Relaxed structures: P21/c Co2Al9(101) on Fm-3m Cu(110)

2 cells of Co2Al9(101) on 15 of Cu(110), with [010] along [1-11]; the film is strained by +0.5% and −0.5% in the plane and +0.1% along its normal. The learned potential PET-MAD placed the film on the substrate, for up to three pairs of terminations. DFT then relaxed up to 6 Å on each side of the interface, with the rest of the substrate held and the rest of the film rigid, and the same atoms of each slab alone.

The interface (90 Al, 20 Co and 150 Cu atoms), relaxed in r2SCAN+rVV10:
260
Lattice="-5.0479 3.5694 0 -12.6197 -17.8469 0 0 0 38.4" pbc="T T F"
Cu -13.878 -16.064 7.432
Cu -16.402 -12.495 7.432
Cu -13.878 -12.495 7.432
Cu -11.354 -12.495 7.432
Cu -13.878 -8.925 7.432
Cu -11.354 -8.925 7.432
Cu -8.83 -8.925 7.432
Cu -11.354 -5.356 7.432
Cu -8.83 -5.356 7.432
Cu -6.306 -5.356 7.432
Cu -8.83 -1.787 7.432
Cu -6.306 -1.787 7.432
Cu -3.782 -1.787 7.432
Cu -6.306 1.783 7.432
Cu -3.782 1.783 7.432
Cu -15.14 -14.279 8.567
Cu -12.616 -14.279 8.567
Cu -15.14 -10.71 8.567
Cu -12.616 -10.71 8.567
Cu -10.092 -10.71 8.567
Cu -12.616 -7.14 8.567
Cu -10.092 -7.14 8.567
Cu -7.568 -7.141 8.567
Cu -10.092 -3.571 8.567
Cu -7.568 -3.571 8.567
Cu -5.044 -3.571 8.567
Cu -7.568 -0.002 8.567
Cu -5.044 -0.002 8.567
Cu -2.52 -0.002 8.567
Cu -5.044 3.568 8.567
Cu -13.877 -16.062 9.864
Cu -16.401 -12.493 9.864
Cu -13.877 -12.493 9.864
Cu -11.353 -12.493 9.864
Cu -13.877 -8.923 9.864
Cu -11.353 -8.923 9.864
Cu -8.829 -8.923 9.864
Cu -11.353 -5.354 9.864
Cu -8.829 -5.354 9.864
Cu -6.305 -5.354 9.864
Cu -8.829 -1.784 9.864
Cu -6.305 -1.784 9.864
Cu -3.781 -1.784 9.864
Cu -6.305 1.785 9.864
Cu -3.781 1.785 9.864
Cu -15.142 -14.278 11.1
Cu -12.618 -14.278 11.1
Cu -15.142 -10.708 11.1
Cu -12.618 -10.708 11.1
Cu -10.094 -10.708 11.1
Cu -12.618 -7.139 11.1
Cu -10.094 -7.139 11.1
Cu -7.57 -7.139 11.1
Cu -10.094 -3.57 11.1
Cu -7.57 -3.57 11.1
Cu -5.046 -3.57 11.1
Cu -7.57 0 11.1
Cu -5.046 0 11.1
Cu -2.523 0 11.1
Cu -5.047 3.569 11.1
Cu -13.882 -16.062 12.338
Cu -11.358 -16.062 12.338
Cu -13.882 -12.493 12.338
Cu -11.358 -12.493 12.338
Cu -8.834 -12.493 12.338
Cu -11.358 -8.923 12.338
Cu -8.834 -8.924 12.338
Cu -6.31 -8.924 12.338
Cu -8.834 -5.354 12.338
Cu -6.31 -5.354 12.338
Cu -3.786 -5.354 12.338
Cu -6.31 -1.785 12.338
Cu -3.786 -1.785 12.338
Cu -1.262 -1.785 12.338
Cu -3.786 1.785 12.338
Cu -12.649 -17.789 13.644
Cu -10.13 -14.251 13.615
Cu -15.178 -14.219 13.614
Cu -12.652 -14.239 13.613
Cu -12.646 -10.696 13.602
Cu -10.111 -10.717 13.58
Cu -12.612 -7.166 13.57
Cu -10.063 -7.185 13.581
Cu -7.533 -7.195 13.577
Cu -10.05 -3.634 13.606
Cu -7.537 -3.603 13.594
Cu -5.031 -3.583 13.577
Cu -7.557 -0.003 13.604
Cu -5.06 0.027 13.631
Cu -2.535 0.038 13.586
Cu -8.869 -12.47 14.845
Cu -8.793 -9.005 14.818
Cu -11.361 -8.944 14.819
Cu -11.284 -5.478 14.824
Cu -6.238 -5.461 14.807
Cu -8.787 -1.851 14.838
Cu -3.783 -1.766 14.806
Cu -13.949 -15.952 14.881
Cu -11.419 -15.956 14.92
Cu -13.942 -12.412 14.877
Cu -11.411 -12.445 14.868
Cu -8.745 -5.485 14.856
Cu -6.279 -1.801 14.879
Cu -1.281 -1.719 14.905
Cu -3.842 1.875 14.867
Cu -7.492 -3.704 16.048
Cu -5.013 -3.652 16.011
Cu -2.591 0.09 16.038
Cu -15.253 -14.13 16.142
Cu -10.112 -10.679 16.09
Cu -12.679 -10.617 16.137
Cu -9.987 -7.302 16.089
Cu -7.438 -7.336 16.051
Cu -12.568 -7.209 16.09
Cu -9.973 -3.78 16.102
Cu -7.564 -0.006 16.069
Cu -12.73 -17.652 16.204
Cu -12.717 -14.153 16.156
Cu -10.165 -14.15 16.183
Cu -5.101 0.07 16.152
Cu -6.198 -5.602 17.24
Cu -3.895 -1.775 17.237
Cu -8.786 -1.994 17.334
Cu -3.974 1.991 17.347
Cu -14.049 -15.868 17.445
Cu -14.005 -12.333 17.425
Cu -11.442 -12.328 17.41
Cu -8.869 -12.348 17.417
Cu -8.667 -9.046 17.366
Cu -11.296 -8.92 17.368
Cu -8.702 -5.711 17.399
Cu -11.156 -5.61 17.36
Cu -6.354 -1.869 17.426
Cu -11.488 -15.831 17.529
Cu -1.371 -1.627 17.475
Cu -7.519 -3.91 18.439
Cu -5.037 -3.764 18.384
Cu -2.665 -3.566 18.441
Cu -2.855 0.145 18.406
Cu -7.277 -7.425 18.576
Cu -9.879 -3.933 18.602
Cu -15.437 -14.085 18.693
Cu -12.765 -14.046 18.724
Cu -10.045 -10.56 18.688
Cu -12.701 -10.441 18.673
Cu -12.357 -7.187 18.739
Cu -5.323 0.022 18.653
Cu -12.861 -17.524 18.848
Cu -10.213 -14.001 18.785
Cu -9.848 -7.479 18.837
Co -5.931 -5.65 19.697
Al -4.251 -1.856 19.696
Al -4.231 1.827 19.816
Al -8.587 -1.738 19.898
Al -14.222 -12.352 19.965
Al -11.534 -12.128 19.953
Al -14.077 -15.613 20.061
Al -8.43 -9.092 20.118
Al -8.752 -12.073 20.182
Al -8.257 -5.921 20.236
Co -11.694 -15.594 20.404
Al -6.333 -3.528 20.398
Al -1.988 -0.251 20.522
Al -6.94 0.799 20.528
Al -11.103 -9.116 20.654
Al -10.955 -6.278 20.666
Al -9.954 -3.786 21.012
Co -12.987 -10.556 21.141
Co -6.452 -1.389 21.061
Al -16.007 -14.025 21.215
Al -10.262 -13.967 21.361
Al -4.664 -0.014 21.659
Co -9.356 -7.681 21.853
Al -12.713 -14.183 22.034
Co -2.91 1.483 22.012
Al -6.206 -5.373 22.109
Al -13.22 -16.773 22.435
Al -7.025 -8.055 22.417
Al -11.301 -11.422 22.52
Al -7.771 -2.953 22.645
Al -5.066 -2.535 22.579
Al -8.98 -9.95 22.747
Al -13.904 -12.017 22.855
Al -2.486 -1.06 22.896
Al -13.23 -9.028 22.984
Al -8.945 -5.48 22.965
Al -6.947 -0.199 23.103
Co -11.237 -15.824 23.335
Al -11.253 -7.165 23.289
Al -4.866 1.956 23.361
Al -15.091 -14.374 23.511
Co -5.019 -6.955 23.455
Al -10.622 -13.628 24.001
Al -4.324 -4.758 23.984
Co -9.931 -11.434 24.426
Al -8.846 -7.769 24.404
Co -3.612 -2.544 24.404
Al -2.47 1.08 24.498
Al -11.116 -9.369 24.767
Al -6.71 -5.795 24.759
Al -4.794 -0.432 24.763
Al -12.853 -14.76 24.86
Al -12.392 -17.366 25.088
Al -6.082 -8.442 25.088
Al -12.26 -11.831 25.172
Al -5.95 -2.908 25.172
Al -14.938 -12.168 25.447
Al -8.628 -3.244 25.447
Al -8.013 -10.376 25.5
Al -1.704 -1.453 25.5
Al -13.807 -9.511 25.778
Co -10.714 -7.199 25.811
Al -7.497 -0.588 25.778
Co -4.405 1.724 25.811
Al -15.161 -14.745 26.268
Al -8.852 -5.822 26.268
Co -13.311 -13.361 26.776
Al -10.24 -11.038 26.816
Co -7.001 -4.438 26.776
Al -3.93 -2.114 26.816
Al -10.987 -13.756 27.141
Al -4.677 -4.833 27.141
Al -9.043 -8.392 27.155
Al -2.733 0.532 27.155
Al -11.753 -8.704 27.426
Al -5.443 0.219 27.426
Al -12.921 -15.706 27.511
Al -6.611 -6.783 27.511
Al -12.996 -11.183 27.838
Al -11.066 -5.866 27.759
Al -6.687 -2.259 27.838
Al -4.756 3.057 27.759
Al -15.256 -12.856 28.128
Al -8.946 -3.933 28.128
Co -9.063 -12.656 28.245
Co -2.753 -3.733 28.245
Al -8.398 -10.477 28.693
Al -2.088 -1.554 28.693
Co -7.663 -8.328 29.164
Co -1.353 0.596 29.164
Al -12.851 -13.52 29.267
Al -6.541 -4.597 29.267
Al -10.815 -11.477 29.476
Al -4.506 -2.553 29.476
Al -15.021 -15.154 29.722
Al -8.711 -6.23 29.722
Al -10.167 -14.209 29.78
Al -9.967 -8.583 29.79
Al -3.857 -5.285 29.78
Al -3.657 0.341 29.79
Al -12.088 -16.221 30.126
Al -12.541 -9.173 30.059
Al -5.778 -7.297 30.126
Al -6.231 -0.25 30.059
Co -14.821 -12.877 30.444
Al -11.42 -6.394 30.405
Co -8.511 -3.954 30.444
Al -5.11 2.529 30.405
Al -12.997 -11.578 31.065
Al -6.687 -2.654 31.065

The strained slab of P21/c Co2Al9(101) alone (90 Al and 20 Co atoms), relaxed in r2SCAN+rVV10:
110
Lattice="-5.0479 3.5694 0 -12.6197 -17.8469 0 0 0 25.6" pbc="T T F"
Co -12.232 -14.157 7.148
Co -5.922 -5.233 7.148
Al -11.351 -11.71 7.194
Al -5.041 -2.787 7.194
Al -13.798 -12.476 7.429
Al -7.488 -3.552 7.429
Al -14.269 -15.197 7.694
Al -8.236 -9.096 7.652
Al -7.959 -6.273 7.694
Al -1.926 -0.173 7.652
Al -8.546 -11.706 7.821
Al -2.236 -2.783 7.821
Al -10.129 -13.793 8.095
Al -16.443 -12.617 8.103
Al -3.819 -4.87 8.095
Al -10.133 -3.694 8.103
Al -10.816 -6.293 8.195
Al -4.507 2.631 8.195
Co -12.908 -10.396 8.47
Co -6.598 -1.473 8.47
Al -11.043 -9.058 8.56
Al -4.733 -0.135 8.56
Co -9.263 -7.661 9.261
Co -2.953 1.262 9.261
Al -12.47 -14.098 9.465
Al -6.16 -5.175 9.465
Al -13.257 -16.916 9.887
Al -11.33 -11.471 9.91
Al -6.947 -7.993 9.887
Al -5.02 -2.547 9.91
Al -14.028 -11.899 10.102
Al -7.718 -2.975 10.102
Al -8.891 -9.99 10.163
Al -2.581 -1.067 10.163
Al -15.213 -14.35 10.297
Al -8.903 -5.426 10.297
Al -13.219 -9.068 10.448
Al -6.909 -0.144 10.448
Al -11.209 -7.14 10.739
Al -4.899 1.783 10.739
Co -11.305 -15.856 10.79
Co -4.996 -6.932 10.79
Al -10.595 -13.656 11.307
Al -4.285 -4.732 11.307
Co -9.917 -11.457 11.804
Al -8.8 -7.758 11.801
Co -3.607 -2.534 11.804
Al -2.49 1.165 11.801
Al -12.976 -14.719 12.12
Al -11.071 -9.392 12.149
Al -6.667 -5.795 12.12
Al -4.762 -0.468 12.149
Al -12.38 -17.377 12.445
Al -6.07 -8.454 12.445
Al -12.248 -11.843 12.529
Al -5.939 -2.919 12.529
Al -14.926 -12.179 12.803
Al -8.616 -3.256 12.803
Al -8.002 -10.388 12.857
Al -1.692 -1.464 12.857
Al -13.795 -9.523 13.135
Al -7.485 -0.599 13.135
Co -10.703 -7.211 13.168
Co -4.393 1.713 13.168
Al -15.149 -14.757 13.625
Al -8.84 -5.833 13.625
Co -13.299 -13.373 14.132
Co -6.989 -4.45 14.132
Al -10.228 -11.049 14.172
Al -3.918 -2.126 14.172
Al -10.975 -13.768 14.497
Al -9.031 -8.403 14.512
Al -4.665 -4.844 14.497
Al -2.721 0.52 14.512
Al -11.741 -8.716 14.782
Al -5.431 0.208 14.782
Al -12.909 -15.718 14.867
Al -6.599 -6.794 14.867
Al -11.054 -5.878 15.115
Al -4.744 3.046 15.115
Al -12.985 -11.194 15.195
Al -6.675 -2.271 15.195
Al -15.244 -12.868 15.484
Al -8.934 -3.944 15.484
Co -9.051 -12.668 15.601
Co -2.741 -3.744 15.601
Al -8.386 -10.489 16.05
Al -2.076 -1.566 16.05
Co -7.651 -8.339 16.52
Co -1.341 0.584 16.52
Al -12.839 -13.532 16.623
Al -6.53 -4.608 16.623
Al -10.803 -11.489 16.833
Al -4.494 -2.565 16.833
Al -15.009 -15.165 17.078
Al -10.155 -14.22 17.137
Al -9.955 -8.595 17.146
Al -8.7 -6.242 17.078
Al -3.845 -5.297 17.137
Al -3.645 0.329 17.146
Al -12.529 -9.185 17.415
Al -6.219 -0.261 17.415
Al -12.076 -16.232 17.483
Al -5.766 -7.309 17.483
Co -14.809 -12.889 17.801
Al -11.408 -6.406 17.762
Co -8.499 -3.966 17.801
Al -5.098 2.518 17.762
Al -12.985 -11.589 18.422
Al -6.675 -2.666 18.422

The interface (90 Al, 20 Co and 150 Cu atoms), relaxed in r2SCAN+rVV10:
260
Lattice="-5.0479 3.5694 0 -12.6197 -17.8469 0 0 0 38.4" pbc="T T F"
Cu -13.878 -16.064 7.6
Cu -16.402 -12.495 7.6
Cu -13.878 -12.495 7.6
Cu -11.354 -12.495 7.6
Cu -13.878 -8.925 7.6
Cu -11.354 -8.925 7.6
Cu -8.83 -8.925 7.6
Cu -11.354 -5.356 7.6
Cu -8.83 -5.356 7.6
Cu -6.306 -5.356 7.6
Cu -8.83 -1.787 7.6
Cu -6.306 -1.787 7.6
Cu -3.782 -1.787 7.6
Cu -6.306 1.783 7.6
Cu -3.782 1.783 7.6
Cu -15.14 -14.279 8.736
Cu -12.616 -14.279 8.736
Cu -15.14 -10.71 8.736
Cu -12.616 -10.71 8.736
Cu -10.092 -10.71 8.736
Cu -12.616 -7.14 8.736
Cu -10.092 -7.14 8.736
Cu -7.568 -7.141 8.736
Cu -10.092 -3.571 8.736
Cu -7.568 -3.571 8.736
Cu -5.044 -3.571 8.736
Cu -7.568 -0.002 8.736
Cu -5.044 -0.002 8.736
Cu -2.52 -0.002 8.736
Cu -5.044 3.568 8.736
Cu -13.877 -16.062 10.033
Cu -16.401 -12.493 10.033
Cu -13.877 -12.493 10.033
Cu -11.353 -12.493 10.033
Cu -13.877 -8.923 10.033
Cu -11.353 -8.923 10.033
Cu -8.829 -8.923 10.033
Cu -11.353 -5.354 10.033
Cu -8.829 -5.354 10.033
Cu -6.305 -5.354 10.033
Cu -8.829 -1.784 10.033
Cu -6.305 -1.784 10.033
Cu -3.781 -1.784 10.033
Cu -6.305 1.785 10.033
Cu -3.781 1.785 10.033
Cu -15.142 -14.278 11.268
Cu -12.618 -14.278 11.268
Cu -15.142 -10.708 11.268
Cu -12.618 -10.708 11.268
Cu -10.094 -10.708 11.268
Cu -12.618 -7.139 11.268
Cu -10.094 -7.139 11.268
Cu -7.57 -7.139 11.268
Cu -10.094 -3.57 11.268
Cu -7.57 -3.57 11.268
Cu -5.046 -3.57 11.268
Cu -7.57 0 11.268
Cu -5.046 0 11.268
Cu -2.523 0 11.268
Cu -5.047 3.569 11.268
Cu -13.882 -16.062 12.506
Cu -11.358 -16.062 12.506
Cu -13.882 -12.493 12.506
Cu -11.358 -12.493 12.506
Cu -8.834 -12.493 12.506
Cu -11.358 -8.923 12.506
Cu -8.834 -8.924 12.506
Cu -6.31 -8.924 12.506
Cu -8.834 -5.354 12.506
Cu -6.31 -5.354 12.506
Cu -3.786 -5.354 12.506
Cu -6.31 -1.785 12.506
Cu -3.786 -1.785 12.506
Cu -1.262 -1.785 12.506
Cu -3.786 1.785 12.506
Cu -2.537 -3.567 13.717
Cu -5.096 -3.542 13.748
Cu -5.014 -0.019 13.72
Cu -2.48 -0.022 13.745
Cu -15.098 -14.322 13.808
Cu -12.588 -14.287 13.782
Cu -12.627 -10.753 13.81
Cu -15.121 -10.714 13.802
Cu -10.081 -10.74 13.808
Cu -7.584 -10.69 13.795
Cu -10.12 -7.124 13.763
Cu -7.601 -7.113 13.776
Cu -5.107 -7.067 13.771
Cu -7.619 -3.508 13.772
Cu -5.005 3.537 13.763
Cu -11.374 -8.96 14.92
Cu -8.913 -5.266 14.918
Cu -16.331 -12.55 15.002
Cu -6.355 -8.849 15.043
Cu -3.898 -5.245 14.997
Cu -3.772 -1.81 14.955
Cu -6.357 -1.719 14.965
Cu -6.231 1.686 14.958
Cu -3.681 1.705 15.024
Cu -13.786 -16.129 15.059
Cu -13.856 -12.565 15.095
Cu -11.315 -12.518 15.085
Cu -13.84 -8.938 15.121
Cu -8.885 -8.904 15.074
Cu -6.438 -5.205 15.095
Cu -10.181 -7.092 16.229
Cu -7.69 -7.028 16.248
Cu -2.596 -3.539 16.206
Cu -2.326 -0.173 16.194
Cu -4.922 -0.079 16.187
Cu -4.913 3.424 16.235
Cu -12.521 -14.356 16.281
Cu -15.045 -10.736 16.328
Cu -7.625 -10.602 16.315
Cu -5.226 -6.936 16.269
Cu -5.202 -3.404 16.278
Cu -7.755 -3.317 16.323
Cu -15.026 -14.487 16.425
Cu -12.595 -10.824 16.399
Cu -10.061 -10.758 16.418
Cu -11.409 -8.889 17.227
Cu -9.046 -5.213 17.242
Cu -16.224 -12.619 17.421
Cu -4.09 -5.096 17.52
Cu -3.746 -1.744 17.498
Cu -6.357 -1.572 17.468
Cu -6.093 1.501 17.46
Cu -6.456 -8.72 17.55
Cu -3.486 1.365 17.578
Cu -13.628 -16.271 17.684
Cu -13.759 -12.686 17.657
Cu -11.176 -12.575 17.668
Cu -9.017 -8.828 17.704
Cu -13.737 -8.92 17.773
Cu -6.646 -4.888 17.791
Cu -4.555 3.138 18.602
Cu -7.785 -6.937 18.703
Cu -2.657 -3.554 18.748
Cu -2.079 -0.404 18.681
Cu -12.418 -14.366 18.763
Cu -14.821 -10.853 18.822
Cu -7.657 -10.509 18.836
Cu -10.231 -6.818 18.806
Cu -5.35 -6.708 18.777
Cu -5.224 -3.16 18.904
Cu -12.399 -10.996 19.016
Cu -5.008 -0.107 19.007
Cu -14.834 -14.556 19.107
Cu -7.723 -2.648 19.134
Cu -11.228 -8.883 19.449
Al -9.965 -11.008 19.541
Al -8.871 -4.816 19.479
Al -16.254 -12.556 19.81
Co -6.442 -8.572 20.12
Al -3.487 -1.759 20.136
Co -13.238 -17.183 20.275
Al -3.018 1.075 20.308
Al -8.849 -8.565 20.362
Al -4.411 -4.907 20.454
Al -11.004 -13.436 20.572
Al -13.765 -12.489 20.632
Al -5.8 1.809 20.603
Al -13.335 -9.372 20.706
Al -6.796 -6.264 20.868
Al -6.83 -0.699 20.851
Al -13.403 -15.065 21.085
Al -11.89 -7.116 21.171
Al -7.608 -3.616 21.36
Al -16.281 -14.427 21.501
Co -4.629 -0.228 21.578
Co -10.835 -9.2 21.689
Al -9.751 -5.564 21.661
Al -11.676 -11.31 21.944
Al -5.226 -2.526 21.965
Co -12.322 -13.515 22.509
Al -7.082 -8.374 22.528
Co -5.837 -4.727 22.491
Al -0.949 0.508 22.582
Al -11.156 -15.638 22.824
Al -9.176 -10.452 22.779
Al -2.904 -1.425 22.845
Al -9.794 -3.211 22.944
Al -9.966 -13.178 23.208
Al -9.728 -7.769 23.24
Al -3.553 -4.296 23.197
Al -3.541 1.247 23.152
Al -12.307 -9.311 23.541
Al -14.218 -14.649 23.647
Al -7.804 -5.793 23.581
Al -5.923 -0.421 23.553
Al -13.489 -11.922 23.819
Co -16.55 -14.265 23.936
Al -7.061 -3.055 23.882
Co -10.181 -5.392 23.992
Al -12.076 -6.742 24.373
Al -5.766 2.171 24.395
Al -11.963 -13.983 24.92
Co -8.882 -11.683 24.866
Al -5.601 -5.084 24.931
Co -2.553 -2.769 24.864
Al -11.225 -11.301 25.22
Al -4.878 -2.383 25.225
Al -13.09 -16.675 25.283
Al -6.78 -7.751 25.283
Al -15.474 -12.762 25.557
Al -9.29 -9.376 25.64
Al -9.164 -3.838 25.557
Al -2.98 -0.453 25.64
Al -14.288 -10.309 25.9
Al -9.889 -6.743 25.919
Al -7.978 -1.386 25.9
Al -3.579 2.181 25.919
Co -13.134 -12.376 26.263
Al -12.014 -8.664 26.255
Co -6.824 -3.452 26.263
Al -5.704 0.26 26.255
Al -13.82 -14.575 26.746
Al -7.511 -5.652 26.746
Al -9.366 -11.628 27.326
Co -8.222 -7.841 27.276
Al -3.056 -2.705 27.326
Co -1.912 1.083 27.276
Al -11.391 -13.539 27.625
Al -5.081 -4.615 27.625
Al -7.091 -9.914 27.736
Al -0.781 -0.99 27.736
Al -12.194 -16.392 27.931
Al -12.109 -10.902 27.882
Al -5.885 -7.468 27.931
Al -5.799 -1.978 27.882
Al -14.567 -12.373 28.127
Al -8.257 -3.45 28.127
Al -10.15 -8.928 28.181
Al -3.84 -0.005 28.181
Al -15.711 -15.027 28.581
Al -9.401 -6.103 28.581
Co -12.464 -8.58 28.795
Co -6.154 0.344 28.795
Al -14.238 -9.975 29.493
Al -7.928 -1.052 29.493
Co -11.061 -14.889 29.6
Co -4.752 -5.965 29.6
Al -13.342 -14.723 29.892
Al -8.988 -10.8 29.909
Al -8.27 -8.203 29.941
Al -7.033 -5.8 29.892
Al -2.678 -1.876 29.909
Al -1.96 0.721 29.941
Al -11.727 -12.61 30.229
Al -5.418 -3.686 30.229
Al -11.198 -7.135 30.327
Al -4.888 1.788 30.327
Al -11.468 -9.985 30.4
Al -5.159 -1.062 30.4
Al -16.987 -13.378 30.622
Al -10.677 -4.455 30.622
Al -14.519 -12.627 30.836
Al -8.209 -3.703 30.836
Co -15.425 -15.065 30.895
Co -9.115 -6.142 30.895

The strained slab of P21/c Co2Al9(101) alone (90 Al and 20 Co atoms), relaxed in r2SCAN+rVV10:
110
Lattice="-5.0479 3.5694 0 -12.6197 -17.8469 0 0 0 25.6" pbc="T T F"
Al -16.313 -12.644 7.102
Al -10.007 -3.716 7.104
Al -9.291 -10.53 7.837
Al -2.992 -1.618 7.835
Co -13.129 -17.435 7.857
Co -6.824 -8.512 7.858
Al -9.11 -7.958 8.162
Al -2.796 0.956 8.163
Al -10.581 -13.908 8.266
Al -4.274 -4.978 8.262
Al -13.387 -15.173 8.478
Al -13.227 -9.356 8.546
Al -7.081 -6.248 8.479
Al -6.918 -0.436 8.55
Al -11.842 -7.16 8.681
Al -5.534 1.761 8.667
Al -14.099 -12.52 8.81
Al -7.791 -3.591 8.81
Al -16.131 -14.388 9.059
Al -9.822 -5.46 9.06
Co -10.873 -9.242 9.168
Co -4.564 -0.319 9.168
Al -11.571 -11.428 9.295
Al -5.263 -2.505 9.296
Co -12.273 -13.562 9.959
Co -5.964 -4.638 9.959
Al -7.167 -8.412 10.185
Al -0.855 0.509 10.184
Al -11.192 -15.66 10.49
Al -9.263 -10.397 10.533
Al -4.883 -6.735 10.49
Al -2.951 -1.474 10.531
Al -9.918 -13.152 10.847
Al -9.815 -7.697 10.804
Al -3.609 -4.229 10.846
Al -3.506 1.226 10.803
Al -14.184 -14.683 11.151
Al -12.212 -9.372 11.167
Al -7.875 -5.758 11.153
Al -5.899 -0.449 11.169
Al -13.386 -11.923 11.413
Al -7.076 -2.999 11.413
Co -16.524 -14.277 11.547
Co -10.215 -5.353 11.547
Al -12.072 -6.753 11.996
Al -5.761 2.171 11.998
Al -11.956 -13.983 12.51
Co -8.863 -11.677 12.504
Al -5.646 -5.06 12.511
Co -2.553 -2.754 12.502
Al -13.088 -16.658 12.873
Al -11.192 -11.3 12.858
Al -6.778 -7.735 12.873
Al -4.882 -2.377 12.858
Al -15.472 -12.746 13.147
Al -9.162 -3.822 13.147
Al -9.288 -9.36 13.23
Al -2.979 -0.437 13.23
Al -14.286 -10.293 13.49
Al -9.888 -6.726 13.509
Al -7.976 -1.369 13.49
Al -3.578 2.197 13.509
Al -12.012 -8.647 13.845
Al -5.702 0.276 13.845
Co -13.132 -12.359 13.853
Co -6.822 -3.436 13.853
Al -13.819 -14.559 14.336
Al -7.509 -5.635 14.336
Al -9.364 -11.612 14.916
Co -8.22 -7.824 14.865
Al -3.054 -2.688 14.916
Co -1.91 1.099 14.865
Al -11.389 -13.522 15.215
Al -5.079 -4.599 15.215
Al -7.089 -9.898 15.325
Al -0.78 -0.974 15.325
Al -12.193 -16.375 15.521
Al -12.107 -10.886 15.472
Al -5.883 -7.452 15.521
Al -5.797 -1.962 15.472
Al -14.565 -12.357 15.717
Al -8.255 -3.433 15.717
Al -10.148 -8.912 15.771
Al -3.838 0.012 15.771
Al -15.709 -15.01 16.171
Al -9.399 -6.087 16.171
Co -12.462 -8.563 16.385
Co -6.152 0.36 16.385
Al -14.236 -9.959 17.083
Al -7.926 -1.035 17.083
Co -11.06 -14.872 17.19
Co -4.75 -5.949 17.19
Al -13.341 -14.707 17.481
Al -8.986 -10.783 17.499
Al -8.268 -8.186 17.531
Al -7.031 -5.784 17.481
Al -2.676 -1.86 17.499
Al -1.958 0.737 17.531
Al -11.726 -12.593 17.819
Al -5.416 -3.67 17.819
Al -11.196 -7.119 17.917
Al -4.886 1.805 17.917
Al -11.467 -9.969 17.99
Al -5.157 -1.045 17.99
Al -16.985 -13.362 18.211
Al -10.675 -4.439 18.211
Al -14.517 -12.611 18.426
Al -8.207 -3.687 18.426
Co -15.424 -15.049 18.484
Co -9.114 -6.125 18.484
